Relaxed structures: R-3c Al2O3(11-23) on P42/mbc SeO2(100)

2 cells of Al2O3(11-23) on 2 of SeO2(100), with [01-1-1] along [001]; the film is strained by +4.9% and −1.9% in the plane and −0.8% along its normal. The learned potential PET-MAD placed the film on the substrate, for up to three pairs of terminations. DFT then relaxed up to 6 Å on each side of the interface, with the rest of the substrate held and the rest of the film rigid, and the same atoms of each slab alone.

The interface (64 Al, 176 O and 40 Se atoms), relaxed in r2SCAN+rVV10:
280
Lattice="5.0592 0 0 0 16.4874 0 0 0 51.84" pbc="T T F"
O 5.044 2.524 6.591
O 5.044 10.768 6.591
Se 5.049 2.302 8.164
Se 5.049 10.546 8.164
O 1.252 0.961 8.35
O 3.795 0.953 8.365
O 1.252 9.204 8.35
O 3.795 9.197 8.365
O 2.537 3.682 8.523
O 2.537 11.926 8.523
Se 2.529 5.262 8.882
Se 2.529 13.506 8.882
Se 2.516 1.068 9.588
Se 2.516 9.311 9.588
O 2.512 7.723 10.048
O 2.512 15.967 10.048
O 1.21 5.241 10.09
O 3.812 5.259 10.136
O 1.21 13.484 10.09
O 3.812 13.502 10.136
Se 5.05 6.588 10.271
Se 5.05 14.831 10.271
O 5.055 1.466 10.935
O 5.055 9.709 10.935
O 0.01 6.756 11.882
O 0.01 14.999 11.882
Se 5.058 1.723 12.539
Se 5.058 9.966 12.539
O 1.27 3.013 12.599
O 3.791 3.016 12.602
O 1.27 11.256 12.599
O 3.791 11.26 12.602
O 2.53 0.502 12.887
O 2.53 8.746 12.887
Se 2.53 7.13 13.172
Se 2.53 15.373 13.172
Se 2.53 3.008 13.89
Se 2.53 11.251 13.89
O 2.53 4.624 14.174
O 2.53 12.868 14.174
Se 0 5.824 14.478
O 1.265 7.114 14.462
O 3.794 7.114 14.462
Se 0 14.068 14.478
O 1.265 15.357 14.462
O 3.794 15.357 14.462
O 0 2.704 15.089
O 0 10.948 15.089
O 0 5.539 16.094
O 0 13.783 16.094
O 1.265 1.13 16.722
O 3.794 1.13 16.722
Se 0 2.42 16.706
O 1.265 9.374 16.722
O 3.794 9.374 16.722
Se 0 10.664 16.706
O 2.53 3.619 17.009
O 2.53 11.863 17.009
Se 2.53 5.236 17.294
Se 2.53 13.48 17.294
Se 2.53 1.114 18.012
Se 2.53 9.358 18.012
O 2.53 7.741 18.296
O 2.53 15.985 18.296
O 1.265 5.252 18.584
O 3.794 5.252 18.584
Se 0 6.542 18.599
O 1.265 13.495 18.584
O 3.794 13.495 18.584
Se 0 14.786 18.599
O 0 1.417 19.211
O 0 9.661 19.211
O 0 6.826 20.216
O 0 15.07 20.216
Se 0 1.702 20.828
O 1.265 2.992 20.844
O 3.794 2.992 20.844
Se 0 9.946 20.828
O 1.265 11.236 20.844
O 3.794 11.236 20.844
O 2.53 0.502 21.131
O 2.53 8.746 21.131
Se 2.53 7.13 21.416
Se 2.53 15.373 21.416
Se 2.53 3.008 22.134
Se 2.53 11.251 22.134
O 2.535 4.611 22.43
O 2.515 12.853 22.435
Se 5.047 5.815 22.679
O 1.264 7.095 22.71
O 3.797 7.117 22.694
Se 0.014 14.08 22.745
O 1.263 15.382 22.693
O 3.789 15.353 22.717
O 0.226 2.563 23.465
O 4.814 10.926 23.458
O 5.004 5.466 24.272
O 0.067 13.813 24.352
O 1.363 9.729 25
O 3.711 1.388 25.086
Se 0.052 2.561 25.085
Se 5.009 10.876 25.077
O 2.161 3.677 25.317
O 2.897 11.988 25.398
O 1.121 1.176 25.632
Se 2.192 5.298 25.58
O 3.956 9.457 25.582
Se 2.879 13.597 25.719
O 2.197 7.862 26.543
Se 2.37 9.471 26.483
Se 2.683 1.261 26.564
O 3.561 5.226 26.711
Se 4.713 6.624 26.683
O 1.508 13.504 26.846
O 2.834 16.151 26.788
O 0.981 5.407 26.914
Se 0.347 14.895 26.894
O 4.084 13.656 27.056
O 4.411 7.223 28.15
O 0.622 15.414 28.395
Al 1.663 14.98 29.935
Al 4.337 6.723 29.96
O 3.356 14.602 30.027
O 0.953 6.364 30.136
O 4.477 1.064 30.228
O 0.178 3.507 30.21
O 1.974 9.291 30.218
O 2.688 11.733 30.214
Al 1.069 1.892 30.44
O 2.497 2.978 30.362
O 5.016 11.22 30.365
O 1.849 0.165 30.529
O 3.28 5.523 30.537
Al 3.609 10.123 30.451
Al 1.586 4.642 30.56
O 4.397 8.39 30.58
Al 4.06 12.888 30.552
O 0.677 13.746 30.565
Al 1.184 8.01 31.208
Al 3.656 16.254 31.176
Al 3.954 2.602 31.31
Al 1.418 10.848 31.305
O 0.663 1.939 32.228
O 3.206 10.177 32.233
O 2.422 7.324 32.335
O 4.917 15.575 32.305
O 1.609 4.785 32.374
Al 3.405 5.628 32.386
O 4.099 13.034 32.371
Al 0.848 13.859 32.385
O 3.132 1.073 32.514
O 0.626 9.324 32.518
O 2.297 15.05 32.546
Al 1.344 0.229 32.606
O 4.855 6.798 32.563
Al 3.904 8.468 32.605
O 4.091 3.92 32.703
O 1.548 12.161 32.706
Al 0.772 3.412 33.358
Al 3.295 11.649 33.359
Al 1.187 6.256 33.612
Al 3.696 14.504 33.603
O 2.957 5.749 34.247
O 0.421 13.998 34.237
O 1.393 0.347 34.412
Al 3.235 1.214 34.365
O 2.176 2.852 34.393
O 3.932 8.594 34.415
Al 0.709 9.458 34.37
O 4.705 11.099 34.395
O 4.664 2.376 34.646
Al 3.617 4.03 34.633
O 0.397 4.876 34.632
O 2.135 10.62 34.646
Al 1.087 12.274 34.633
O 2.927 13.12 34.632
O 1.353 7.723 34.801
O 3.882 15.967 34.801
Al 3.114 7.223 35.414
Al 0.584 15.467 35.414
Al 1.002 1.808 35.683
Al 3.531 10.052 35.683
O 2.762 1.307 36.296
O 0.232 9.551 36.296
O 3.718 4.154 36.465
Al 0.498 5 36.463
O 4.51 6.656 36.452
O 1.189 12.398 36.465
Al 3.027 13.244 36.463
O 1.98 14.899 36.452
O 0.21 0.435 36.696
O 1.947 6.179 36.71
Al 0.899 7.833 36.698
O 2.739 8.679 36.696
O 4.476 14.422 36.71
Al 3.429 16.077 36.698
O 1.165 3.282 36.865
O 3.695 11.526 36.865
Al 2.926 2.782 37.478
Al 0.397 11.026 37.478
Al 3.344 5.611 37.747
Al 0.814 13.854 37.747
O 0.044 5.11 38.36
O 2.574 13.354 38.36
Al 0.31 0.559 38.527
O 4.322 2.215 38.516
O 1.001 7.957 38.529
Al 2.84 8.803 38.527
O 1.793 10.458 38.516
O 3.53 16.201 38.529
O 1.759 1.738 38.774
Al 0.712 3.392 38.762
O 2.551 4.238 38.76
O 4.288 9.982 38.774
Al 3.241 11.636 38.762
O 0.022 12.482 38.76
O 3.507 7.085 38.93
O 0.977 15.329 38.93
Al 0.209 6.585 39.542
Al 2.738 14.829 39.542
Al 3.156 1.17 39.811
Al 0.626 9.413 39.811
O 4.916 0.669 40.424
O 2.386 8.913 40.424
O 0.813 3.516 40.593
Al 2.652 4.362 40.591
O 1.605 6.018 40.58
O 3.343 11.76 40.593
Al 0.122 12.606 40.591
O 4.134 14.261 40.58
O 4.101 5.541 40.838
Al 3.053 7.195 40.826
O 4.893 8.041 40.824
O 1.571 13.784 40.838
Al 0.524 15.439 40.826
O 2.364 16.284 40.824
O 3.323 2.636 40.976
O 0.793 10.88 40.976
Al 0.059 2.124 41.631
Al 2.589 10.368 41.631
Al 0.442 4.984 41.872
Al 2.971 13.228 41.872
O 2.187 4.465 42.511
O 4.716 12.709 42.511
Al 4.899 8.119 42.629
Al 2.369 16.363 42.629
O 1.463 1.62 42.745
O 3.131 7.35 42.679
O 3.993 9.864 42.745
O 0.601 15.594 42.679
Al 2.927 2.792 42.798
O 4.684 3.578 42.848
Al 0.398 11.036 42.798
O 2.154 11.822 42.848
O 3.86 1.039 42.91
O 1.33 9.283 42.91
O 0.519 6.427 43.007
O 3.049 14.671 43.007
Al 2.268 5.696 43.976
Al 4.798 13.94 43.976
Al 5.034 0.271 44.052
Al 2.505 8.515 44.052
O 3.008 2.889 44.645
O 0.479 11.132 44.645
Al 4.674 3.728 44.691
O 4.381 8.194 44.695
Al 2.144 11.971 44.691
O 1.852 16.438 44.695
Al 0.1 6.457 44.818
Al 2.63 14.701 44.818
Al 1.886 1.682 44.949
O 3.754 5.371 44.852
Al 4.416 9.926 44.949
O 1.225 13.614 44.852
O 1.007 4.827 45.001
O 1.742 7.248 44.995
O 3.537 13.071 45.001
O 4.271 15.492 44.995
O 0.228 1.982 45.159
O 2.757 10.226 45.159

The strained slab of R-3c Al2O3(11-23) alone (64 Al and 96 O atoms), relaxed in r2SCAN+rVV10:
160
Lattice="5.0592 0 0 0 16.4874 0 0 0 28.8" pbc="T T F"
O 0.994 6.408 6.861
O 3.523 14.652 6.861
O 4.539 1.14 7.015
O 0.21 3.558 7.014
O 2.009 9.384 7.015
O 2.739 11.802 7.014
Al 4.402 6.69 7.127
Al 1.872 14.934 7.126
Al 1.118 1.926 7.195
O 2.522 3.009 7.166
Al 3.647 10.17 7.195
O 5.052 11.253 7.166
O 1.895 0.186 7.333
Al 1.607 4.655 7.315
O 4.424 8.43 7.333
Al 4.136 12.899 7.315
O 3.269 5.485 7.373
O 0.74 13.728 7.373
Al 1.252 8.114 7.949
Al 3.781 16.358 7.949
Al 4.01 2.684 8.034
Al 1.48 10.928 8.034
O 0.7 1.957 9.011
O 3.23 10.201 9.011
O 2.412 7.343 9.107
O 4.941 15.587 9.107
O 1.584 4.802 9.164
Al 3.334 5.579 9.216
O 4.804 6.753 9.249
O 4.114 13.046 9.164
Al 0.804 13.823 9.216
O 2.274 14.996 9.249
O 3.149 1.033 9.325
O 0.619 9.276 9.325
Al 1.375 0.263 9.386
Al 3.904 8.506 9.386
O 4.082 3.911 9.505
O 1.553 12.155 9.505
Al 0.773 3.401 10.144
Al 3.303 11.645 10.144
Al 1.149 6.261 10.38
Al 3.679 14.504 10.38
O 2.945 5.743 11.035
O 0.415 13.986 11.036
O 1.4 0.324 11.197
Al 3.241 1.205 11.156
O 2.174 2.843 11.185
O 3.929 8.568 11.197
Al 0.711 9.449 11.156
O 4.703 11.087 11.185
O 4.661 2.363 11.433
Al 3.614 4.017 11.421
O 0.394 4.863 11.419
O 2.131 10.606 11.433
Al 1.084 12.261 11.421
O 2.924 13.106 11.419
O 1.349 7.71 11.589
O 3.879 15.954 11.589
Al 3.111 7.21 12.202
Al 0.581 15.453 12.202
Al 0.999 1.794 12.471
Al 3.528 10.038 12.471
O 2.759 1.294 13.084
O 0.229 9.538 13.084
O 4.507 6.642 13.239
O 1.977 14.886 13.239
O 3.715 4.141 13.252
Al 0.494 4.987 13.251
O 1.185 12.385 13.252
Al 3.024 13.231 13.251
O 0.206 0.422 13.484
O 1.944 6.165 13.497
Al 0.896 7.82 13.485
O 2.736 8.665 13.484
O 4.473 14.409 13.497
Al 3.426 16.064 13.485
O 1.162 3.269 13.653
O 3.691 11.513 13.653
Al 2.923 2.769 14.266
Al 0.393 11.012 14.266
Al 3.34 5.597 14.535
Al 0.811 13.841 14.535
O 0.041 5.097 15.148
O 2.571 13.34 15.148
Al 0.307 0.546 15.315
O 4.319 2.201 15.303
O 0.998 7.944 15.317
Al 2.836 8.79 15.315
O 1.789 10.445 15.303
O 3.527 16.187 15.317
Al 0.708 3.379 15.549
O 2.548 4.224 15.548
Al 3.238 11.623 15.549
O 0.019 12.468 15.548
O 1.756 1.724 15.561
O 4.285 9.968 15.561
O 3.504 7.072 15.717
O 0.974 15.315 15.717
Al 0.206 6.572 16.33
Al 2.735 14.815 16.33
Al 3.153 1.156 16.599
Al 0.623 9.4 16.599
O 4.913 0.656 17.212
O 2.383 8.9 17.212
O 0.81 3.503 17.381
Al 2.649 4.349 17.379
O 1.601 6.004 17.367
O 3.34 11.746 17.381
Al 0.119 12.592 17.379
O 4.131 14.248 17.367
O 4.098 5.527 17.626
Al 3.05 7.182 17.613
O 4.89 8.027 17.612
O 1.568 13.771 17.626
Al 0.52 15.426 17.613
O 2.361 16.271 17.612
O 3.32 2.623 17.764
O 0.79 10.866 17.764
Al 0.056 2.111 18.419
Al 2.586 10.354 18.419
Al 0.439 4.971 18.659
Al 2.968 13.214 18.659
O 2.183 4.452 19.298
O 4.713 12.696 19.298
Al 4.896 8.106 19.416
Al 2.366 16.35 19.416
O 1.46 1.607 19.533
O 3.127 7.337 19.467
O 3.99 9.851 19.533
O 0.598 15.581 19.467
Al 2.924 2.779 19.586
O 4.681 3.565 19.636
Al 0.394 11.022 19.586
O 2.151 11.808 19.636
O 3.856 1.026 19.698
O 1.327 9.269 19.698
O 0.516 6.414 19.794
O 3.045 14.657 19.794
Al 5.031 0.258 20.84
Al 2.265 5.683 20.763
Al 2.501 8.501 20.84
Al 4.795 13.926 20.763
O 3.005 2.875 21.433
O 0.475 11.119 21.433
Al 4.671 3.714 21.479
O 4.378 8.181 21.483
Al 2.141 11.958 21.479
O 1.848 16.424 21.483
O 3.751 5.357 21.639
Al 0.097 6.444 21.606
O 1.221 13.601 21.639
Al 2.627 14.688 21.606
Al 1.883 1.669 21.737
Al 4.412 9.912 21.737
O 1.004 4.814 21.789
O 1.738 7.234 21.782
O 3.533 13.058 21.789
O 4.268 15.478 21.782
O 0.225 1.968 21.947
O 2.754 10.212 21.947
